Relaxed structures: P-3m1 BaMg2Sb2(0001) on Cmcm InI(111)

7 cells of BaMg2Sb2(0001) on 3 of InI(111), with [1-100] along [11-2]; the film is strained by −0.4% and −3.8% in the plane and +1.5% along its normal. The learned potential PET-MAD placed the film on the substrate, for up to three pairs of terminations. DFT then relaxed up to 6 Å on each side of the interface, with the rest of the substrate held and the rest of the film rigid, and the same atoms of each slab alone.

The interface (21 Ba, 42 I, 42 In, 42 Mg and 42 Sb atoms), relaxed in r2SCAN+rVV10:
189
Lattice="5.0222 6.5365 0 -15.266 6.5365 0 0 0 60.48" pbc="T T F"
In -13.315 6.624 7.645
In -6.552 6.624 7.645
In 0.211 6.624 7.645
I -10.073 7.203 7.677
I -3.311 7.203 7.677
I 3.452 7.203 7.677
I -4.941 3.262 8.361
I 1.822 3.262 8.361
I -6.681 9.798 8.361
In -8.252 3.67 8.592
In -1.49 3.67 8.592
In -9.993 10.206 8.592
In -9.943 5.823 10.635
In -3.18 5.823 10.635
In 3.583 5.823 10.635
I -13.324 6.407 10.897
I -6.561 6.407 10.897
I 0.202 6.407 10.897
I -1.416 2.374 11.584
I -9.92 8.91 11.584
I -3.157 8.91 11.584
In -4.776 3.032 11.691
In 1.987 3.032 11.691
In -6.516 9.568 11.691
In -6.341 4.93 14.032
In 0.422 4.93 14.032
In -8.081 11.467 14.032
I -9.722 5.498 14.184
I -2.96 5.498 14.184
I 3.803 5.498 14.184
I -13.104 8.029 14.862
I -6.341 8.029 14.862
I 0.422 8.029 14.862
In -1.219 2.061 15.014
In -9.722 8.597 15.014
In -2.96 8.597 15.014
In -2.86 4.056 17.297
In -11.363 10.593 17.297
In -4.6 10.593 17.297
I -6.241 4.625 17.449
I 0.521 4.625 17.449
I -7.982 11.161 17.449
I -1.119 0.619 18.127
I -9.623 7.155 18.127
I -2.86 7.155 18.127
In -13.004 7.723 18.279
In -6.241 7.723 18.279
In 0.521 7.723 18.279
In -6.142 3.183 20.562
In 0.621 3.183 20.562
In -7.882 9.719 20.562
I -2.76 3.751 20.714
I -11.264 10.287 20.714
I -4.501 10.287 20.714
I -12.904 6.281 21.391
I -6.142 6.281 21.391
I 0.621 6.281 21.391
In -9.523 6.849 21.544
In -2.76 6.849 21.544
In 4.003 6.849 21.544
In -2.463 2.338 23.842
In -11.085 8.937 23.779
In -4.318 8.961 23.776
I -6.001 2.884 23.913
I 0.777 2.925 23.913
I -7.74 9.445 23.955
I -2.556 5.417 24.626
I 4.172 5.443 24.624
I -9.316 5.488 24.598
In -5.879 5.939 24.617
In -12.947 6.314 24.72
In 0.661 6.218 24.836
In -7.462 7.771 26.845
I -3.91 8.547 27.397
I -10.717 8.613 27.406
I -2.135 1.792 27.507
I -7.146 11.031 27.581
I -5.43 4.44 27.676
I 1.082 4.421 27.694
In -13.741 7.528 27.717
In -0.627 7.827 27.66
In -11.064 11.844 28.024
In -2.212 4.981 28.122
In -9.092 5.098 28.094
Mg -0.896 1.206 30.279
Mg 0.231 5.563 30.317
Mg -3.677 8.462 30.275
Mg -11.476 9.367 30.286
Mg -4.458 3.925 30.376
Mg -7.289 11.286 30.372
Mg -7.89 6.709 30.563
Sb -13.374 7.345 30.869
Sb -0.913 8.111 30.883
Sb -1.721 3.675 31.181
Sb -9.588 4.494 31.171
Sb 2.844 5.386 31.196
Sb -5.273 6.402 31.324
Sb -8.898 9.165 31.27
Ba 1.041 3.276 33.376
Ba -6.91 4.186 33.412
Ba -2.589 6.119 33.424
Ba -10.6 7.028 33.398
Ba 1.727 7.937 33.372
Ba -9.849 11.698 33.425
Ba -6.233 8.899 33.459
Sb -0.606 1.128 35.625
Sb -4.25 3.929 35.625
Sb 0.083 5.797 35.625
Sb -7.894 6.731 35.625
Sb -3.561 8.598 35.625
Sb -11.538 9.532 35.625
Sb -7.205 11.399 35.625
Mg -1.576 3.638 36.527
Mg -9.554 4.572 36.527
Mg 2.757 5.506 36.527
Mg -5.221 6.44 36.527
Mg -13.198 7.373 36.527
Mg -0.887 8.307 36.527
Mg -8.865 9.241 36.527
Mg -0.62 1.106 38.534
Mg -4.264 3.908 38.534
Mg 0.069 5.775 38.534
Mg -7.908 6.709 38.534
Mg -3.575 8.577 38.534
Mg -11.553 9.511 38.534
Mg -7.22 11.378 38.534
Sb -1.591 3.618 39.436
Sb -9.569 4.551 39.436
Sb 2.742 5.485 39.436
Sb -5.236 6.419 39.436
Sb -13.213 7.353 39.436
Sb -0.902 8.287 39.436
Sb -8.88 9.22 39.436
Ba -3.265 1.439 41.665
Ba 1.068 3.306 41.665
Ba -6.909 4.24 41.665
Ba -2.576 6.108 41.665
Ba -10.554 7.042 41.665
Ba -6.22 8.909 41.665
Ba -9.865 11.71 41.665
Sb -0.606 1.128 43.893
Sb -4.25 3.929 43.893
Sb 0.083 5.797 43.893
Sb -7.894 6.731 43.893
Sb -3.561 8.598 43.893
Sb -11.538 9.532 43.893
Sb -7.205 11.399 43.893
Mg -1.576 3.638 44.794
Mg -9.554 4.572 44.794
Mg 2.757 5.506 44.794
Mg -5.221 6.44 44.794
Mg -13.198 7.373 44.794
Mg -0.887 8.307 44.794
Mg -8.865 9.241 44.794
Mg -0.62 1.106 46.801
Mg -4.264 3.908 46.801
Mg 0.069 5.775 46.801
Mg -7.908 6.709 46.801
Mg -3.575 8.577 46.801
Mg -11.553 9.511 46.801
Mg -7.22 11.378 46.801
Sb -1.591 3.618 47.704
Sb -9.569 4.551 47.704
Sb 2.742 5.485 47.704
Sb -5.236 6.419 47.704
Sb -13.213 7.353 47.704
Sb -0.902 8.287 47.704
Sb -8.88 9.22 47.704
Ba -3.251 1.455 49.926
Ba 1.082 3.322 49.926
Ba -6.896 4.256 49.926
Ba -2.562 6.124 49.926
Ba -10.54 7.058 49.926
Ba -6.207 8.925 49.926
Ba -9.851 11.727 49.926
Sb -0.583 1.153 52.258
Sb -4.228 3.955 52.258
Sb 0.106 5.822 52.258
Sb -7.872 6.756 52.258
Sb -3.539 8.624 52.258
Sb -11.516 9.557 52.258
Sb -7.183 11.425 52.258
Mg -1.553 3.668 52.851
Mg -9.531 4.602 52.851
Mg 2.78 5.536 52.851
Mg -5.197 6.47 52.851
Mg -13.175 7.404 52.851
Mg -0.864 8.337 52.851
Mg -8.842 9.271 52.851

The strained slab of P-3m1 BaMg2Sb2(0001) alone (21 Ba, 42 Mg and 42 Sb atoms), relaxed in r2SCAN+rVV10:
105
Lattice="5.0222 6.5365 0 -15.266 6.5365 0 0 0 35.84" pbc="T T F"
Mg -0.64 1.087 6.732
Mg -4.284 3.888 6.73
Mg 0.05 5.753 6.731
Mg -7.928 6.689 6.731
Mg -3.595 8.556 6.731
Mg -11.572 9.491 6.731
Mg -7.239 11.358 6.73
Sb -1.604 3.598 7.335
Sb -9.582 4.531 7.336
Sb 2.729 5.465 7.337
Sb -5.249 6.399 7.334
Sb -13.226 7.334 7.332
Sb -0.917 8.267 7.332
Sb -8.893 9.201 7.333
Ba -3.275 1.427 9.663
Ba 1.059 3.294 9.662
Ba -6.919 4.228 9.663
Ba -2.585 6.094 9.661
Ba -10.563 7.03 9.661
Ba -6.23 8.897 9.662
Ba -9.874 11.698 9.663
Sb -0.598 1.139 11.884
Sb -4.242 3.941 11.884
Sb 0.091 5.808 11.884
Sb -7.886 6.742 11.884
Sb -3.553 8.61 11.884
Sb -11.53 9.543 11.884
Sb -7.197 11.411 11.884
Mg -1.568 3.65 12.785
Mg -9.546 4.583 12.785
Mg 2.765 5.517 12.785
Mg -5.213 6.451 12.785
Mg -13.19 7.385 12.785
Mg -0.879 8.319 12.785
Mg -8.857 9.252 12.785
Mg -0.612 1.118 14.792
Mg -4.256 3.919 14.792
Mg 0.077 5.787 14.792
Mg -7.9 6.721 14.792
Mg -3.567 8.588 14.792
Mg -11.545 9.522 14.792
Mg -7.212 11.389 14.792
Sb -1.583 3.629 15.695
Sb -9.561 4.563 15.695
Sb 2.75 5.497 15.695
Sb -5.228 6.43 15.695
Sb -13.205 7.364 15.695
Sb -0.894 8.298 15.695
Sb -8.872 9.232 15.695
Ba -3.257 1.45 17.924
Ba 1.076 3.318 17.924
Ba -6.901 4.252 17.924
Ba -2.568 6.119 17.924
Ba -10.546 7.053 17.924
Ba -6.212 8.921 17.924
Ba -9.857 11.722 17.924
Sb -0.598 1.139 20.151
Sb -4.242 3.941 20.151
Sb 0.091 5.808 20.151
Sb -7.886 6.742 20.151
Sb -3.553 8.61 20.151
Sb -11.53 9.543 20.151
Sb -7.197 11.411 20.151
Mg -1.568 3.65 21.053
Mg -9.546 4.583 21.053
Mg 2.765 5.517 21.053
Mg -5.213 6.451 21.053
Mg -13.19 7.385 21.053
Mg -0.879 8.319 21.053
Mg -8.857 9.252 21.053
Mg -0.612 1.118 23.06
Mg -4.256 3.919 23.06
Mg 0.077 5.787 23.06
Mg -7.9 6.721 23.06
Mg -3.567 8.588 23.06
Mg -11.545 9.522 23.06
Mg -7.212 11.389 23.06
Sb -1.583 3.629 23.962
Sb -9.561 4.563 23.962
Sb 2.75 5.497 23.962
Sb -5.228 6.43 23.962
Sb -13.205 7.364 23.962
Sb -0.894 8.298 23.962
Sb -8.872 9.232 23.962
Ba -3.243 1.466 26.184
Ba 1.09 3.334 26.184
Ba -6.888 4.268 26.184
Ba -2.554 6.135 26.184
Ba -10.532 7.069 26.184
Ba -6.199 8.937 26.184
Ba -9.843 11.738 26.184
Sb -0.575 1.165 28.516
Sb -4.22 3.966 28.516
Sb 0.114 5.834 28.516
Sb -7.864 6.768 28.516
Sb -3.531 8.635 28.516
Sb -11.508 9.569 28.516
Sb -7.175 11.436 28.516
Mg -1.545 3.68 29.11
Mg -9.523 4.614 29.11
Mg 2.788 5.548 29.11
Mg -5.189 6.481 29.11
Mg -13.167 7.415 29.11
Mg -0.856 8.349 29.11
Mg -8.834 9.283 29.11
